Relaxed structures from a DFT study of an O vacancy near the interface of orthorhombic Hf0.5Zr0.5O2(100) on amorphous SiO2

They can include metastable forms and reference structures, such as a clean host or a free molecule. Learned potentials proposed many of the starting structures, and made any amorphous part.

A periodic cell (Hf25O173Si37Zr25), relaxed in r2SCAN:
260
Lattice="11.3069 0 0 0.0483 11.343 0 0 0 25.8547" pbc="T T T"
O 9.697 7.996 0.018
O 11.202 10.268 0.032
O 6.736 1.067 0.164
O 2.886 6.002 0.169
O 4.957 7.642 0.226
O 9.313 1.882 0.286
O 0.355 6.785 0.322
O 7.273 8.837 0.254
O 4.878 4.108 0.41
O 2.458 10.916 0.376
Hf 1.101 4.976 0.95
Zr 2.429 1.845 0.956
Zr 9.119 4.128 0.951
Hf 3.568 9.293 1.061
Zr 11.306 8.611 1.203
Zr 4.659 5.835 1.305
Zr 6.842 10.692 1.281
Hf 10.478 0.613 1.441
Hf 5.921 2.777 1.372
Hf 8.242 7.402 1.411
O 8.809 10.742 1.746
O 4.257 1.595 1.787
O 10.925 3.687 1.826
O 6.611 6.19 1.857
O 1.878 8.442 1.879
O 7.703 3.323 2.435
O 2.038 3.418 2.442
O 5.332 10.092 2.419
O 0.95 1.097 2.469
O 8.912 5.614 2.587
O 9.922 7.937 2.572
O 6.495 1.03 2.747
O 3.223 5.59 2.674
O 4.18 7.923 2.662
O 11.053 10.246 2.692
O 0.713 6.128 2.938
O 5.3 4.029 3.012
O 7.496 8.68 2.972
O 9.797 1.619 3.115
O 3.025 10.729 3.052
Zr 4.616 0.517 3.637
Zr 0.27 2.862 3.622
Zr 2.442 7.334 3.628
Zr 7.078 5.114 3.663
Zr 9.278 9.72 3.737
Hf 7.961 1.819 4.032
Hf 3.441 4.083 4.032
Hf 10.322 6.311 4.023
Hf 5.671 8.595 3.978
Hf 1.273 10.893 4.001
O 3.496 1.987 4.481
O 10.339 4.244 4.516
O 5.844 6.53 4.47
O 1.255 8.806 4.495
O 8.079 11.111 4.537
O 0.521 1.298 5.058
O 7.303 3.559 5.073
O 2.764 5.817 5.128
O 9.582 8.109 5.067
O 5.076 10.342 5.059
O 1.68 3.571 5.238
O 8.488 5.838 5.233
O 6.145 1.313 5.331
O 3.965 8.064 5.258
O 10.723 10.404 5.271
O 4.681 4.242 5.731
O 0.186 6.526 5.725
O 6.967 8.822 5.7
O 9.179 2.021 5.763
O 2.476 11.084 5.76
Zr 2.305 1.828 6.303
Zr 9.123 4.089 6.313
Zr 4.593 6.336 6.298
Zr 0.089 8.655 6.282
Zr 6.837 10.938 6.334
Hf 10.401 0.651 6.635
Hf 8.143 7.442 6.593
Hf 3.672 9.649 6.608
Hf 5.871 2.869 6.71
Hf 1.379 5.152 6.665
O 6.461 6.248 7.108
O 1.944 8.47 7.086
O 10.968 3.98 7.183
O 8.701 10.855 7.161
O 4.086 1.747 7.306
O 0.86 1.168 7.654
O 7.628 3.476 7.715
O 3.154 5.686 7.699
O 9.91 7.973 7.656
O 5.419 10.255 7.729
O 11.082 10.251 7.832
O 6.517 1.196 7.947
O 8.819 5.712 7.875
O 4.311 7.983 7.882
O 2.028 3.43 7.966
O 7.527 8.578 8.349
O 9.78 1.789 8.409
O 5.255 4.042 8.414
O 0.761 6.262 8.357
O 3.07 10.556 8.389
Zr 6.947 5.274 8.919
Zr 2.499 7.453 8.867
Zr 9.244 9.768 8.856
Zr 0.206 2.906 8.971
Zr 4.471 0.615 9.072
Hf 10.249 6.456 9.21
Hf 1.292 10.895 9.232
Hf 7.918 1.904 9.295
Hf 5.725 8.774 9.29
Hf 3.464 4.102 9.389
O 5.715 6.731 9.69
O 1.163 8.738 9.658
O 10.422 4.442 9.904
O 8.252 11.24 9.905
O 0.449 1.241 10.227
O 2.737 5.842 10.256
O 9.663 8.189 10.27
O 3.979 2.232 10.402
O 7.305 3.708 10.357
O 8.439 5.999 10.412
O 10.67 10.407 10.373
O 5.008 10.479 10.467
O 6.349 1.41 10.643
O 1.676 3.498 10.601
O 3.758 8.262 10.629
O 4.767 4.525 11.049
O 7.027 8.996 10.956
O 9.174 2.221 11.135
O 0.179 6.711 11.095
O 1.983 10.543 11.238
Zr 2.259 1.47 11.347
Zr 0.117 8.828 11.406
Zr 9.012 4.269 11.508
Zr 4.485 6.496 11.466
Hf 10.149 0.531 11.692
Zr 6.894 11.009 11.698
Hf 1.211 5.226 11.837
Hf 8.245 7.58 11.829
Hf 5.83 3.004 11.913
O 6.425 6.472 12.153
Hf 3.672 9.735 12.192
O 10.859 3.966 12.506
O 8.588 11.182 12.603
O 0.366 1.463 12.714
O 2.909 6.029 12.783
O 9.899 8.23 12.836
O 3.51 0.582 12.859
O 8.788 5.812 12.996
O 11.034 10.327 12.979
O 6.11 1.298 13.103
O 7.37 3.844 13.141
O 4.669 7.828 13.195
O 5.369 10.346 13.248
O 1.869 3.386 13.294
Si 0.303 2.884 13.438
O 4.439 3.245 13.432
Si 6.152 7.302 13.586
O 7.369 8.312 13.569
O 2.433 9.395 13.7
Si 4.883 0.5 13.783
O 0.781 5.827 13.799
Si 10.301 9.291 14.01
Si 7.77 5.144 14.104
Si 3.16 3.478 14.339
Si 2.264 6.097 14.335
O 6.467 6.042 14.599
O 0.212 8.588 14.808
O 11.01 2.737 14.888
O 3.03 4.893 15.095
Si 1.792 8.809 15.058
O 9.204 9.647 15.138
O 2.484 7.367 15.287
O 4.749 0.699 15.396
O 2.824 2.338 15.446
O 8.648 4.954 15.454
O 0.316 0.33 15.953
Si 11.012 1.796 16.199
Si 4.07 1.849 16.355
O 9.482 7.345 16.4
O 1.857 9.655 16.448
O 5.007 3.183 16.51
O 9.462 1.589 16.608
Si 9.249 8.941 16.617
Si 9.366 5.755 16.679
O 10.764 5.003 17.028
Si 0.608 10.501 17.064
O 0.497 2.623 17.343
O 7.446 3.098 17.297
O 10.552 9.628 17.339
O 7.851 9.174 17.453
Si 5.989 3.615 17.728
O 3.644 1.406 17.858
Si 8.64 2.194 17.859
Si 11.036 3.823 18.122
O 6.049 5.191 18.133
O 8.587 5.578 18.068
O 1 11.236 18.455
O 8 0.98 18.702
O 9.677 3.121 18.705
Si 7.117 8.933 18.912
O 5.516 2.775 19.023
Si 7.309 5.823 18.985
O 5.498 9.082 19.185
Si 4.227 1.853 19.328
O 0.623 4.352 19.331
O 7.328 7.392 19.306
O 1.281 6.91 19.687
O 7.839 9.972 19.924
Si 0.357 10.941 19.918
O 10.117 11.315 19.901
Si 8.481 0.088 19.959
O 4.702 0.534 20.107
O 0.525 9.363 20.105
O 3.269 2.651 20.383
O 7.446 5.052 20.39
Si 1.153 5.443 20.367
O 3.089 8.748 20.38
Si 1.557 8.241 20.576
Si 4.698 8.802 20.596
O 2.624 5.089 20.9
O 0.997 0.425 21.111
O 5.072 4.339 21.207
O 8.097 0.872 21.297
O 5.186 7.447 21.344
Si 3.555 3.897 21.422
Si 4.697 0.171 21.692
Si 6.58 4.605 21.677
O 0.186 5.534 21.667
O 5.07 9.943 21.69
O 1.119 7.934 22.11
O 7.247 3.251 22.232
O 3.275 0.44 22.352
Si 7.281 1.657 22.417
Si 1.696 0.649 22.543
O 5.785 1.054 22.494
O 6.507 5.764 22.81
Si 0.474 6.624 22.841
Si 5.471 7.014 22.886
O 3.357 3.668 23.019
O 1.386 2.126 23.136
O 4.101 6.659 23.651
O 10.422 6.791 23.691
O 6.179 8.21 23.745
O 1.247 10.921 23.667
O 8.095 1.406 23.795
O 1.629 6.191 23.869
Si 2.495 2.845 24.125
Si 2.842 6.933 24.67
O 3.301 1.728 24.954
O 2.679 8.466 25.156
Si 7.932 1.907 25.295
Si 10.204 6.454 25.279
Si 5.893 8.67 25.253
Si 1.154 11.099 25.259
O 1.869 3.585 25.481
O 10.694 4.804 25.525
O 7.442 3.411 25.65
O 5.22 10.097 25.635
O 0.603 1.224 25.786
O 8.651 5.908 25.818

A periodic cell (Hf25O173Si37Zr25, charge +2), relaxed in HSE06:
260
Lattice="11.3069 0 0 0.0483 11.343 0 0 0 25.8547" pbc="T T T"
O 9.684 7.992 0.026
O 11.203 10.263 0.052
O 6.743 1.072 0.191
O 2.878 5.997 0.178
O 9.309 1.902 0.316
O 0.332 6.779 0.342
O 4.952 7.651 0.251
O 7.263 8.849 0.277
O 4.891 4.13 0.429
O 2.449 10.918 0.381
Zr 2.418 1.831 0.948
Hf 1.087 4.962 0.918
Zr 9.111 4.132 0.956
Hf 3.551 9.279 1.034
Zr 11.287 8.602 1.2
Zr 4.647 5.84 1.301
Zr 6.825 10.695 1.285
Hf 10.467 0.605 1.437
Hf 5.92 2.785 1.376
Hf 8.226 7.405 1.413
O 4.24 1.626 1.808
O 8.787 10.75 1.773
O 10.906 3.735 1.861
O 6.584 6.213 1.892
O 1.851 8.476 1.907
O 5.325 10.118 2.438
O 0.923 1.108 2.471
O 7.688 3.346 2.452
O 2.018 3.422 2.452
O 8.884 5.626 2.612
O 9.901 7.948 2.574
O 3.222 5.612 2.683
O 4.149 7.952 2.685
O 11.032 10.239 2.706
O 6.482 1.043 2.762
O 5.294 4.052 3.028
O 0.71 6.177 2.969
O 7.481 8.697 2.993
O 9.795 1.64 3.122
O 3.011 10.78 3.072
Zr 4.592 0.531 3.619
Zr 0.256 2.864 3.609
Zr 2.409 7.342 3.61
Zr 7.049 5.133 3.655
Zr 9.256 9.716 3.718
Hf 7.954 1.833 4.02
Hf 3.423 4.096 4.018
Hf 10.304 6.319 4.017
Hf 5.639 8.615 3.977
Hf 1.254 10.9 3.993
O 3.513 2.01 4.506
O 5.834 6.561 4.506
O 10.353 4.266 4.55
O 1.27 8.819 4.551
O 8.099 11.125 4.558
O 0.518 1.304 5.051
O 7.307 3.579 5.077
O 2.754 5.836 5.134
O 9.572 8.115 5.07
O 5.062 10.37 5.071
O 8.469 5.847 5.245
O 1.68 3.571 5.252
O 3.953 8.103 5.317
O 10.708 10.4 5.289
O 6.186 1.323 5.354
O 4.69 4.293 5.729
O 0.182 6.561 5.744
O 6.966 8.856 5.706
O 9.182 2.053 5.774
O 2.47 11.113 5.757
Zr 2.315 1.82 6.284
Zr 9.115 4.104 6.29
Zr 4.572 6.357 6.279
Zr 0.07 8.652 6.266
Zr 6.843 10.919 6.279
Hf 10.378 0.66 6.602
Hf 1.363 5.158 6.648
Hf 8.119 7.446 6.581
Hf 3.647 9.704 6.641
Hf 5.864 2.912 6.659
O 6.418 6.288 7.149
O 4.131 1.798 7.25
O 10.94 4.027 7.215
O 1.893 8.639 7.222
O 8.669 10.891 7.198
O 0.824 1.166 7.623
O 7.622 3.478 7.732
O 3.13 5.703 7.698
O 9.868 7.997 7.663
O 5.41 10.275 7.725
O 11.03 10.236 7.845
O 8.779 5.721 7.866
O 4.244 8.032 7.942
O 6.516 1.198 7.984
O 1.987 3.429 7.959
O 9.78 1.8 8.443
O 5.252 4.026 8.433
O 0.748 6.334 8.357
O 7.506 8.609 8.367
O 3.077 10.883 8.396
Zr 9.192 9.787 8.841
Zr 0.184 2.921 8.95
Zr 6.93 5.271 8.91
Zr 2.473 7.448 8.892
Zr 4.742 0.683 8.964
Hf 1.226 10.87 9.131
Hf 10.206 6.45 9.178
Hf 7.931 1.97 9.32
Hf 3.433 4.076 9.344
Hf 5.702 8.747 9.306
O 5.706 6.697 9.732
O 1.271 8.822 9.832
O 10.412 4.45 9.906
O 8.26 11.3 9.984
O 0.633 1.247 10.14
O 3.565 2.001 10.052
O 2.743 5.843 10.247
O 9.619 8.204 10.258
O 10.676 10.432 10.346
O 7.315 3.742 10.402
O 8.432 6.005 10.405
O 5.057 10.502 10.393
O 6.21 1.488 10.611
O 1.627 3.539 10.634
O 3.81 8.253 10.671
O 6.995 9.013 10.985
O 9.162 2.242 11.123
O 4.675 4.357 11.063
O 0.131 6.71 11.066
O 2.255 10.905 11.06
Zr 11.264 8.769 11.389
Zr 2.175 1.583 11.516
Zr 9.033 4.302 11.509
Zr 4.462 6.431 11.485
Hf 10.011 0.489 11.67
Zr 6.833 11.034 11.674
Hf 1.175 5.231 11.816
Hf 8.154 7.552 11.844
Hf 5.929 3.074 12.059
Hf 3.655 9.8 12.094
O 6.391 6.334 12.183
O 10.854 3.957 12.511
O 8.51 11.183 12.63
O 0.264 1.466 12.655
O 2.885 5.945 12.763
O 9.798 8.214 12.835
O 3.493 0.695 12.93
O 10.957 10.287 12.915
O 8.791 5.799 12.992
O 6.111 1.286 13.093
O 7.475 3.798 13.212
O 4.647 7.69 13.229
O 5.307 10.366 13.19
O 1.888 3.212 13.27
Si 0.259 2.864 13.45
O 4.47 3.271 13.486
O 2.352 9.358 13.511
Si 6.115 7.175 13.629
O 7.296 8.223 13.576
Si 4.875 0.516 13.807
O 0.765 5.761 13.777
Si 10.25 9.266 14.001
Si 7.85 5.123 14.162
Si 2.24 6.059 14.311
Si 3.161 3.432 14.373
O 6.504 5.946 14.642
O 0.198 8.552 14.708
O 11.003 2.719 14.899
Si 1.774 8.806 14.934
O 2.956 4.848 15.093
O 9.185 9.62 15.144
O 2.478 7.375 15.181
O 4.8 0.696 15.414
O 2.859 2.296 15.474
O 8.748 4.958 15.479
O 0.311 0.34 15.947
Si 11 1.792 16.23
O 1.865 9.678 16.297
Si 4.111 1.833 16.395
O 9.515 7.342 16.423
O 5.022 3.18 16.532
O 9.455 1.59 16.628
Si 9.266 8.932 16.64
Si 9.417 5.763 16.736
Si 0.644 10.489 17.023
O 10.811 5.021 17.092
O 7.453 3.093 17.317
O 10.6 9.608 17.294
O 0.5 2.621 17.35
O 7.885 9.172 17.484
Si 6.002 3.618 17.756
O 3.68 1.381 17.882
Si 8.645 2.194 17.89
O 8.599 5.575 18.091
Si 11.057 3.813 18.162
O 6.068 5.191 18.154
O 1.06 11.176 18.426
O 8.021 0.988 18.745
O 9.689 3.123 18.717
Si 7.146 8.932 18.947
O 5.522 2.775 19.04
Si 7.323 5.823 19.014
O 5.529 9.075 19.216
O 7.356 7.39 19.326
Si 4.247 1.843 19.356
O 0.649 4.303 19.376
O 1.287 6.87 19.696
O 7.878 9.973 19.945
Si 0.401 10.904 19.893
O 10.167 11.306 19.861
Si 8.533 0.082 19.981
O 4.721 0.529 20.133
O 0.545 9.327 20.082
O 3.281 2.64 20.396
O 7.448 5.051 20.416
Si 1.167 5.415 20.394
O 3.103 8.7 20.377
Si 1.569 8.206 20.57
Si 4.707 8.78 20.609
O 2.639 5.075 20.927
O 1.047 0.37 21.097
O 5.085 4.307 21.248
O 8.183 0.856 21.334
Si 3.564 3.879 21.438
O 5.2 7.433 21.366
Si 4.718 0.153 21.712
Si 6.593 4.585 21.702
O 0.195 5.514 21.689
O 5.049 9.921 21.708
O 1.116 7.919 22.105
O 7.269 3.229 22.239
O 3.303 0.447 22.386
Si 7.323 1.635 22.424
Si 1.717 0.618 22.537
O 5.839 1.008 22.496
O 6.508 5.743 22.838
Si 0.468 6.62 22.843
Si 5.481 6.997 22.902
O 3.343 3.648 23.033
O 1.382 2.086 23.141
O 4.108 6.663 23.677
O 10.418 6.786 23.701
O 1.258 10.901 23.673
O 8.112 1.402 23.822
O 6.186 8.191 23.77
O 1.616 6.203 23.888
Si 2.478 2.821 24.121
Si 2.841 6.925 24.672
O 3.288 1.728 24.981
O 2.674 8.453 25.181
Si 7.935 1.911 25.309
Si 10.19 6.452 25.282
Si 5.891 8.669 25.263
Si 1.147 11.094 25.256
O 1.847 3.563 25.483
O 10.673 4.8 25.532
O 7.441 3.409 25.676
O 5.218 10.093 25.655
O 0.592 1.211 25.795
O 8.645 5.907 25.849

A periodic cell (Hf25O173Si37Zr25, charge +1, net moment 1 μB), relaxed in HSE06:
260
Lattice="11.3069 0 0 0.0483 11.343 0 0 0 25.8547" pbc="T T T"
O 9.688 7.983 0.026
O 11.203 10.255 0.059
O 6.744 1.065 0.191
O 2.882 5.996 0.17
O 4.955 7.646 0.246
O 9.311 1.891 0.302
O 0.343 6.778 0.332
O 7.267 8.845 0.27
O 4.896 4.128 0.424
O 2.453 10.917 0.385
Hf 1.093 4.967 0.946
Zr 2.416 1.829 0.959
Zr 9.114 4.124 0.961
Hf 3.556 9.281 1.049
Zr 11.29 8.593 1.208
Zr 4.648 5.837 1.304
Zr 6.829 10.688 1.29
Hf 10.463 0.601 1.444
Hf 5.916 2.781 1.377
Hf 8.226 7.397 1.412
O 4.24 1.619 1.805
O 8.787 10.747 1.769
O 10.909 3.719 1.858
O 6.588 6.206 1.886
O 1.856 8.463 1.899
O 7.688 3.333 2.448
O 5.321 10.101 2.429
O 0.926 1.097 2.47
O 2.017 3.409 2.455
O 8.885 5.615 2.604
O 9.902 7.936 2.572
O 3.21 5.595 2.67
O 4.152 7.931 2.676
O 11.029 10.233 2.702
O 6.477 1.03 2.764
O 5.293 4.048 3.02
O 0.707 6.161 2.951
O 7.483 8.694 2.979
O 9.792 1.632 3.119
O 3.013 10.761 3.058
Zr 4.591 0.517 3.624
Zr 0.255 2.854 3.619
Zr 2.415 7.333 3.616
Zr 7.054 5.123 3.659
Zr 9.26 9.704 3.725
Hf 7.951 1.822 4.028
Hf 3.427 4.085 4.022
Hf 10.305 6.308 4.02
Hf 5.644 8.602 3.976
Hf 1.254 10.889 3.992
O 3.517 1.999 4.495
O 10.352 4.255 4.541
O 5.836 6.548 4.492
O 1.26 8.806 4.523
O 8.105 11.114 4.554
O 0.516 1.292 5.042
O 7.304 3.57 5.073
O 2.758 5.825 5.125
O 9.573 8.104 5.064
O 5.066 10.357 5.061
O 1.684 3.558 5.245
O 8.475 5.835 5.236
O 3.955 8.091 5.292
O 10.713 10.389 5.281
O 6.197 1.306 5.36
O 4.69 4.277 5.725
O 0.189 6.547 5.727
O 6.969 8.841 5.69
O 2.474 11.101 5.74
O 9.18 2.043 5.768
Zr 2.313 1.807 6.288
Zr 9.113 4.096 6.299
Zr 4.574 6.35 6.284
Zr 0.075 8.64 6.266
Zr 6.854 10.901 6.292
Hf 10.368 0.646 6.607
Hf 8.123 7.437 6.59
Hf 3.65 9.69 6.631
Hf 5.86 2.895 6.669
Hf 1.364 5.146 6.651
O 6.425 6.262 7.128
O 4.131 1.775 7.235
O 10.943 4.008 7.195
O 1.914 8.599 7.162
O 8.671 10.873 7.199
O 0.82 1.153 7.605
O 7.624 3.462 7.729
O 3.138 5.681 7.69
O 9.883 7.981 7.65
O 5.412 10.259 7.71
O 11.026 10.231 7.829
O 8.782 5.712 7.86
O 4.257 8.009 7.904
O 6.515 1.184 7.996
O 1.986 3.413 7.951
O 0.757 6.302 8.341
O 7.511 8.593 8.342
O 9.776 1.792 8.438
O 5.252 4.001 8.429
O 3.074 10.855 8.388
Zr 6.943 5.253 8.909
Zr 2.48 7.441 8.883
Zr 9.212 9.757 8.873
Zr 4.742 0.656 8.975
Zr 0.179 2.913 8.952
Hf 1.215 10.853 9.124
Hf 10.222 6.454 9.19
Hf 7.933 1.955 9.339
Hf 3.43 4.051 9.344
Hf 5.7 8.734 9.3
O 5.705 6.664 9.696
O 1.224 8.803 9.689
O 10.375 4.419 9.88
O 3.547 1.977 10.03
O 8.293 11.303 9.993
O 0.644 1.24 10.112
O 2.747 5.828 10.242
O 9.633 8.188 10.241
O 10.702 10.42 10.35
O 7.313 3.733 10.407
O 8.432 6.002 10.404
O 5.062 10.478 10.365
O 6.205 1.469 10.626
O 1.62 3.543 10.636
O 3.836 8.223 10.595
O 7.027 9.008 10.942
O 0.108 6.665 11.029
O 9.162 2.244 11.141
O 4.678 4.336 11.053
O 2.191 10.833 11.109
Zr 4.471 6.42 11.446
Zr 0.116 8.778 11.431
Zr 2.163 1.563 11.514
Zr 9.039 4.306 11.505
Hf 9.988 0.458 11.662
Zr 6.795 11.005 11.684
Hf 1.212 5.266 11.826
Hf 8.233 7.584 11.827
Hf 5.918 3.067 12.084
O 6.399 6.403 12.146
Hf 3.541 9.674 12.166
O 10.86 4.004 12.527
O 0.257 1.496 12.613
O 8.487 11.16 12.623
O 2.961 5.906 12.794
O 9.887 8.222 12.847
O 3.489 0.826 12.91
O 10.986 10.339 12.932
O 8.785 5.834 12.989
O 6.101 1.292 13.122
O 4.636 7.776 13.146
O 5.262 10.386 13.143
O 7.446 3.846 13.217
O 1.887 3.248 13.27
Si 0.264 2.879 13.427
O 4.492 3.349 13.526
O 7.308 8.306 13.523
Si 6.116 7.27 13.56
Si 4.835 0.516 13.788
O 0.794 5.859 13.76
O 2.615 9.7 13.916
Si 10.325 9.289 14.006
Si 7.812 5.186 14.143
Si 2.269 6.11 14.314
Si 3.156 3.475 14.377
O 6.482 6.05 14.602
O 0.308 8.655 14.728
O 11.021 2.688 14.88
O 2.913 4.873 15.129
Si 1.87 8.893 15.084
O 9.229 9.611 15.139
O 2.541 7.421 15.184
O 4.764 0.681 15.404
O 2.855 2.328 15.475
O 8.687 5.003 15.479
O 0.346 0.31 15.976
Si 11.034 1.773 16.214
Si 4.101 1.831 16.378
O 9.528 7.354 16.442
O 5.039 3.159 16.528
O 1.836 9.6 16.55
O 9.485 1.573 16.615
Si 9.25 8.942 16.638
Si 9.402 5.772 16.728
O 10.791 5.007 17.055
Si 0.602 10.493 17.111
O 0.518 2.629 17.329
O 7.472 3.073 17.315
O 10.53 9.648 17.359
O 7.842 9.162 17.451
Si 6.018 3.592 17.748
O 3.674 1.388 17.876
Si 8.669 2.173 17.873
Si 11.06 3.813 18.133
O 6.079 5.167 18.14
O 8.612 5.575 18.102
O 0.959 11.264 18.486
O 8.048 0.959 18.718
O 9.707 3.105 18.706
Si 7.109 8.923 18.915
O 5.534 2.76 19.04
Si 7.32 5.813 19.005
O 5.495 9.07 19.198
Si 4.243 1.845 19.347
O 0.641 4.327 19.349
O 7.321 7.383 19.3
O 1.284 6.885 19.696
O 7.833 9.958 19.923
Si 8.483 0.066 19.989
Si 0.354 10.924 19.953
O 10.113 11.271 19.994
O 4.707 0.533 20.137
O 0.552 9.346 20.084
O 3.282 2.647 20.389
O 7.443 5.055 20.416
Si 1.158 5.424 20.382
O 3.095 8.71 20.398
Si 1.561 8.217 20.577
Si 4.7 8.789 20.61
O 2.626 5.075 20.92
O 1.009 0.397 21.14
O 5.073 4.329 21.239
O 8.07 0.858 21.311
Si 3.556 3.885 21.436
O 5.201 7.444 21.363
Si 4.696 0.161 21.716
Si 6.581 4.598 21.699
O 0.188 5.519 21.679
O 5.056 9.933 21.702
O 1.093 7.927 22.105
O 7.242 3.241 22.248
O 3.277 0.431 22.384
Si 7.271 1.648 22.434
O 5.782 1.037 22.526
Si 1.699 0.627 22.567
O 6.505 5.756 22.834
Si 0.463 6.619 22.842
Si 5.477 7.009 22.901
O 3.34 3.649 23.03
O 1.378 2.098 23.166
O 4.105 6.668 23.669
O 10.414 6.772 23.702
O 1.246 10.899 23.689
O 8.089 1.403 23.813
O 6.183 8.203 23.766
O 1.622 6.207 23.875
Si 2.485 2.83 24.137
Si 2.84 6.93 24.673
O 3.294 1.73 24.984
O 2.679 8.457 25.177
Si 7.932 1.905 25.308
Si 10.196 6.444 25.287
Si 5.891 8.669 25.265
Si 1.146 11.088 25.273
O 1.856 3.567 25.498
O 10.681 4.798 25.543
O 7.443 3.404 25.673
O 5.219 10.093 25.655
O 0.592 1.208 25.8
O 8.648 5.898 25.844
